Relaxed structures: R-3m NaHF2(01-12) on C2/c BiVO4(010)

3 cells of NaHF2(01-12) on 2 of BiVO4(010), with [01-1-1] along [001]; the film is strained by +2.9% and +1.6% in the plane and −1.8% along its normal. The learned potential PET-MAD placed the film on the substrate, for up to three pairs of terminations. DFT then relaxed up to 6 Å on each side of the interface, with the rest of the substrate held and the rest of the film rigid, and the same atoms of each slab alone.

The interface (16 Bi, 42 F, 21 H, 21 Na, 64 O and 16 V atoms), relaxed in r2SCAN+rVV10:
180
Lattice="5.1104 0 0 0.0033 10.2354 0 0 0 53.76" pbc="T T F"
O 2.017 1.145 6.716
O 0.517 3.979 6.721
O 2.018 6.263 6.716
O 0.519 9.097 6.721
V 1.276 0.001 7.658
Bi 3.841 2.563 7.692
V 1.277 5.119 7.658
Bi 3.843 7.68 7.692
O 2.606 4.291 8.544
O 2.608 9.409 8.544
O 5.075 0.831 8.564
O 5.077 5.949 8.564
O 2.585 1.801 9.504
O 5.09 3.321 9.497
O 2.587 6.919 9.504
O 5.092 8.439 9.497
Bi 3.835 -0.001 10.401
V 1.279 2.558 10.399
Bi 3.837 5.117 10.401
V 1.281 7.675 10.399
O 0.594 1.327 11.345
O 1.96 3.794 11.339
O 0.595 6.445 11.345
O 1.961 8.912 11.339
O 3.12 1.288 12.447
O 4.547 3.829 12.447
O 3.122 6.406 12.447
O 4.548 8.947 12.447
Bi 1.278 0 13.364
V 3.834 2.559 13.369
Bi 1.279 5.118 13.364
V 3.835 7.677 13.369
O 0 1.835 14.285
O 2.557 3.282 14.285
O 0.002 6.953 14.285
O 2.558 8.4 14.285
O 2.556 0.724 15.323
O 0.001 4.394 15.323
O 2.557 5.841 15.323
O 0.003 9.512 15.323
V 3.833 0 16.239
Bi 1.278 2.559 16.244
V 3.834 5.118 16.239
Bi 1.28 7.677 16.244
O 4.546 1.271 17.161
O 3.121 3.847 17.161
O 4.548 6.388 17.161
O 3.123 8.965 17.161
O 1.991 1.271 18.229
O 0.566 3.847 18.229
O 1.992 6.388 18.229
O 0.568 8.965 18.229
Bi 3.834 2.559 19.146
Bi 3.835 7.677 19.146
V 1.278 0 19.151
V 1.279 5.118 19.151
O 0.001 0.724 20.067
O 2.556 4.394 20.067
O 0.002 5.841 20.067
O 2.558 9.512 20.067
O 2.555 1.835 21.106
O 0.001 3.282 21.106
O 2.557 6.953 21.106
O 0.003 8.4 21.106
Bi 3.833 0 22.027
V 1.278 2.559 22.022
Bi 3.834 5.118 22.027
V 1.28 7.676 22.022
O 0.565 1.288 22.943
O 1.992 3.83 22.943
O 0.567 6.406 22.943
O 1.993 8.947 22.943
O 4.514 3.793 24.048
O 4.532 8.921 24.023
O 3.137 1.299 24.054
O 3.138 6.439 24.061
V 3.815 2.559 24.981
Bi 1.277 5.122 25.004
V 3.841 7.688 24.977
Bi 1.276 10.22 24.953
O 5.096 1.792 25.916
O 2.525 3.285 25.884
O 0.026 6.928 25.886
O 2.572 8.439 25.892
O 0.013 4.327 26.843
O 0.032 9.396 26.825
O 2.413 0.795 26.875
O 2.45 5.864 26.89
V 3.808 0.005 27.666
Bi 1.188 2.515 27.744
V 3.83 5.149 27.742
Bi 1.181 7.683 27.777
O 4.564 1.201 28.588
O 4.537 6.436 28.606
O 3.191 9.14 28.706
O 3.265 3.996 28.778
F 0.86 8.588 30.174
F 1.113 2.105 30.391
F 0.948 5.26 30.639
Na 4.634 0.186 30.757
H 2.007 8.642 30.812
H 2.162 1.996 30.865
Na 4.514 3.636 30.901
Na 4.531 6.951 30.902
H 1.968 5.275 30.988
F 3.167 1.847 31.315
F 3.096 5.32 31.392
F 2.887 8.662 31.35
F 4.81 0.117 33.048
F 4.799 3.556 33.186
F 4.785 7.045 33.167
H 0.746 0.141 33.51
Na 3.325 1.857 33.566
H 0.751 3.561 33.58
Na 3.314 5.288 33.586
H 0.745 7.021 33.556
Na 3.283 8.7 33.579
F 1.794 0.171 33.949
F 1.831 3.56 33.954
F 1.8 6.998 33.973
F 3.512 1.837 35.819
F 3.513 5.248 35.819
F 3.514 8.66 35.819
Na 2.014 0.191 36.231
H 4.571 1.896 36.232
Na 2.016 3.603 36.231
H 4.572 5.308 36.232
Na 2.017 7.015 36.231
H 4.574 8.719 36.232
F 0.518 1.96 36.645
F 0.519 5.372 36.645
F 0.52 8.784 36.645
F 2.343 0.131 38.45
F 2.344 3.543 38.45
F 2.345 6.954 38.45
H 3.402 0.19 38.863
Na 0.847 1.897 38.863
H 3.403 3.602 38.863
Na 0.848 5.309 38.863
H 3.405 7.013 38.863
Na 0.849 8.721 38.863
F 4.46 0.255 39.276
F 4.461 3.666 39.276
F 4.462 7.078 39.276
F 1.175 1.837 41.082
F 1.177 5.248 41.082
F 1.178 8.66 41.082
Na 4.788 0.191 41.494
H 2.235 1.896 41.494
Na 4.789 3.603 41.494
H 2.236 5.308 41.494
Na 4.79 7.015 41.494
H 2.237 8.719 41.494
F 3.292 1.96 41.908
F 3.293 5.372 41.908
F 3.294 8.784 41.908
F 4.959 0.223 43.77
F 4.96 3.635 43.77
F 4.962 7.047 43.77
H 0.934 0.226 44.108
H 0.935 3.638 44.108
H 0.936 7.049 44.108
Na 3.489 1.93 44.172
Na 3.49 5.342 44.172
Na 3.491 8.754 44.172
F 2.007 0.228 44.459
F 2.009 3.64 44.459
F 2.01 7.051 44.459
F 3.535 1.93 46.491
F 3.537 5.341 46.491
F 3.538 8.753 46.491
Na 2.051 0.224 46.712
Na 2.052 3.636 46.712
Na 2.053 7.048 46.712
H 4.684 1.93 46.795
H 4.685 5.341 46.795
H 4.686 8.753 46.795
F 0.636 1.931 47.032
F 0.637 5.343 47.032
F 0.638 8.754 47.032

The strained slab of R-3m NaHF2(01-12) alone (42 F, 21 H and 21 Na atoms), relaxed in r2SCAN+rVV10:
84
Lattice="5.1104 0 0 0.0033 10.2354 0 0 0 30.24" pbc="T T F"
F 1.022 1.863 6.952
F 1.023 5.275 6.952
F 1.024 8.686 6.951
H 2.077 1.863 7.191
H 2.077 5.276 7.192
H 2.078 8.687 7.192
Na 4.712 0.157 7.281
Na 4.713 3.569 7.282
Na 4.714 6.981 7.281
F 3.238 1.864 7.498
F 3.24 5.276 7.498
F 3.24 8.688 7.498
F 4.759 0.157 9.527
F 4.76 3.569 9.527
F 4.762 6.98 9.527
Na 3.282 1.865 9.815
Na 3.283 5.277 9.815
Na 3.284 8.689 9.815
H 0.732 0.16 9.873
H 0.732 3.571 9.875
H 0.734 6.983 9.873
F 1.813 0.162 10.209
F 1.815 3.574 10.209
F 1.815 6.985 10.209
F 3.47 1.842 12.077
F 3.471 5.253 12.077
F 3.472 8.665 12.077
Na 1.973 0.196 12.489
H 4.529 1.901 12.49
Na 1.974 3.608 12.489
H 4.531 5.312 12.49
Na 1.975 7.02 12.489
H 4.532 8.724 12.49
F 0.476 1.965 12.903
F 0.477 5.377 12.903
F 0.479 8.789 12.903
F 2.301 0.136 14.709
F 2.302 3.548 14.709
F 2.304 6.959 14.709
H 3.36 0.195 15.121
Na 0.805 1.902 15.121
H 3.361 3.607 15.121
Na 0.806 5.314 15.121
H 3.363 7.018 15.121
Na 0.807 8.726 15.121
F 4.418 0.26 15.535
F 4.419 3.671 15.535
F 4.42 7.083 15.535
F 1.133 1.842 17.34
F 1.135 5.253 17.34
F 1.136 8.665 17.34
Na 4.746 0.196 17.752
H 2.193 1.901 17.752
Na 4.747 3.608 17.752
H 2.194 5.312 17.752
Na 4.748 7.02 17.752
H 2.195 8.724 17.752
F 3.25 1.965 18.166
F 3.251 5.377 18.166
F 3.252 8.789 18.166
F 4.917 0.228 20.028
F 4.918 3.64 20.028
F 4.92 7.052 20.028
H 0.892 0.231 20.366
Na 3.447 1.935 20.43
H 0.893 3.643 20.366
Na 3.448 5.347 20.43
H 0.894 7.054 20.366
Na 3.449 8.759 20.43
F 1.966 0.233 20.717
F 1.967 3.645 20.717
F 1.968 7.056 20.717
F 3.494 1.935 22.749
F 3.495 5.346 22.749
F 3.496 8.758 22.749
Na 2.009 0.229 22.97
Na 2.01 3.641 22.97
Na 2.011 7.053 22.97
H 4.642 1.935 23.053
H 4.643 5.346 23.053
H 4.644 8.758 23.053
F 0.594 1.936 23.29
F 0.595 5.348 23.29
F 0.596 8.759 23.29

The interface (16 Bi, 42 F, 21 H, 21 Na, 64 O and 16 V atoms), relaxed in r2SCAN+rVV10:
180
Lattice="5.1104 0 0 0.0033 10.2354 0 0 0 53.76" pbc="T T F"
O 2.406 1.825 6.684
O 0.123 3.327 6.713
O 2.408 6.943 6.684
O 0.125 8.445 6.713
V 1.275 2.559 7.639
V 1.276 7.677 7.639
Bi 3.843 5.098 7.67
Bi 3.845 10.215 7.67
O 0.452 1.229 8.525
O 2.111 3.873 8.537
O 0.453 6.346 8.525
O 2.112 8.99 8.537
O 3.075 1.259 9.482
O 4.592 3.86 9.483
O 3.077 6.377 9.482
O 4.594 8.977 9.483
Bi 1.28 0.001 10.385
V 3.83 2.558 10.381
Bi 1.282 5.119 10.385
V 3.832 7.675 10.381
O 5.068 1.871 11.322
O 2.597 3.245 11.327
O 5.07 6.989 11.322
O 2.599 8.363 11.327
O 2.556 0.724 12.413
O 0.001 4.394 12.413
O 2.557 5.841 12.413
O 0.003 9.512 12.413
V 3.833 0 13.329
Bi 1.278 2.559 13.334
V 3.834 5.118 13.329
Bi 1.28 7.677 13.334
O 4.546 1.271 14.251
O 3.121 3.847 14.251
O 4.548 6.388 14.251
O 3.123 8.965 14.251
O 1.991 1.271 15.319
O 0.566 3.847 15.319
O 1.992 6.388 15.319
O 0.568 8.965 15.319
V 1.278 0 16.241
Bi 3.834 2.559 16.236
V 1.279 5.118 16.241
Bi 3.835 7.677 16.236
O 0.001 0.724 17.157
O 2.556 4.394 17.157
O 0.002 5.841 17.157
O 2.558 9.512 17.157
O 2.555 1.835 18.195
O 0.001 3.282 18.195
O 2.557 6.953 18.195
O 0.003 8.4 18.195
Bi 3.833 0 19.117
V 1.278 2.559 19.112
Bi 3.834 5.118 19.117
V 1.28 7.676 19.112
O 0.565 1.288 20.033
O 1.992 3.83 20.033
O 0.567 6.406 20.033
O 1.993 8.947 20.033
O 3.12 1.288 21.101
O 4.547 3.829 21.101
O 3.122 6.406 21.101
O 4.548 8.947 21.101
Bi 1.278 0 22.018
V 3.834 2.559 22.023
Bi 1.279 5.118 22.018
V 3.835 7.677 22.023
O 0 1.835 22.939
O 2.557 3.282 22.939
O 0.002 6.953 22.939
O 2.558 8.4 22.939
O 2.596 0.718 24.029
O 5.062 4.44 24.024
O 2.605 5.78 24.034
O 5.09 9.511 24.02
Bi 1.278 7.656 24.942
V 3.842 10.229 24.947
Bi 1.27 2.587 24.954
V 3.835 5.108 24.998
O 4.604 1.23 25.9
O 3.064 3.787 25.865
O 4.581 6.451 25.854
O 3.058 8.987 25.88
O 0.398 3.908 26.76
O 2.159 6.36 26.824
O 0.484 8.85 26.82
O 2.06 1.423 26.873
V 1.261 0.001 27.652
V 1.266 5.112 27.698
Bi 3.877 7.695 27.718
Bi 3.768 2.541 27.754
O 0.167 5.955 28.638
O 2.441 9.55 28.601
O 0.122 0.639 28.65
O 2.33 4.208 28.659
F 3.421 1.876 30.25
F 3.764 8.096 30.388
H 4.599 1.786 30.786
H 4.797 8.289 30.832
Na 2.141 10.226 30.791
Na 2.057 3.477 30.972
Na 2.115 6.736 31.091
F 3.543 5.085 31.173
H 4.601 5.113 31.246
F 0.419 1.757 31.259
F 0.712 8.497 31.265
F 0.684 5.111 31.425
F 2.241 0.016 33.074
F 2.216 3.292 33.252
F 2.234 6.858 33.346
H 3.291 0.002 33.52
Na 0.706 1.675 33.579
H 3.286 3.351 33.616
Na 0.78 5.082 33.631
Na 0.754 8.531 33.58
H 3.323 6.832 33.659
F 4.366 3.379 33.989
F 4.411 6.818 33.984
F 4.338 10.211 33.956
F 0.952 1.648 35.843
F 0.953 5.06 35.843
F 0.954 8.472 35.843
Na 4.565 0.003 36.255
H 2.011 1.707 36.256
Na 4.566 3.415 36.255
H 2.012 5.119 36.256
Na 4.567 6.826 36.255
H 2.014 8.531 36.256
F 3.069 1.772 36.669
F 3.07 5.184 36.669
F 3.071 8.596 36.669
F 4.895 3.354 38.474
F 4.896 6.766 38.474
F 4.897 10.178 38.474
H 0.842 0.001 38.887
Na 3.397 1.709 38.886
H 0.843 3.413 38.887
Na 3.398 5.12 38.886
H 0.845 6.825 38.887
Na 3.399 8.532 38.886
F 1.9 0.066 39.3
F 1.901 3.478 39.3
F 1.902 6.89 39.3
F 3.726 1.648 41.106
F 3.727 5.06 41.106
F 3.728 8.472 41.106
Na 2.228 0.003 41.518
H 4.785 1.707 41.518
Na 2.229 3.415 41.518
H 4.786 5.119 41.518
Na 2.23 6.826 41.518
H 4.787 8.531 41.518
F 0.732 1.772 41.932
F 0.733 5.184 41.932
F 0.734 8.596 41.932
F 2.399 0.035 43.794
F 2.4 3.447 43.794
F 2.402 6.858 43.794
H 3.484 0.037 44.132
H 3.485 3.449 44.132
H 3.486 6.861 44.132
Na 0.929 1.742 44.196
Na 0.93 5.153 44.196
Na 0.931 8.565 44.196
F 4.558 0.039 44.483
F 4.559 3.451 44.483
F 4.56 6.863 44.483
F 0.976 1.741 46.515
F 0.977 5.153 46.515
F 0.978 8.565 46.515
Na 4.601 0.036 46.736
Na 4.603 3.447 46.736
Na 4.604 6.859 46.736
H 2.124 1.741 46.819
H 2.125 5.153 46.819
H 2.126 8.565 46.819
F 3.187 1.742 47.056
F 3.188 5.154 47.056
F 3.189 8.566 47.056
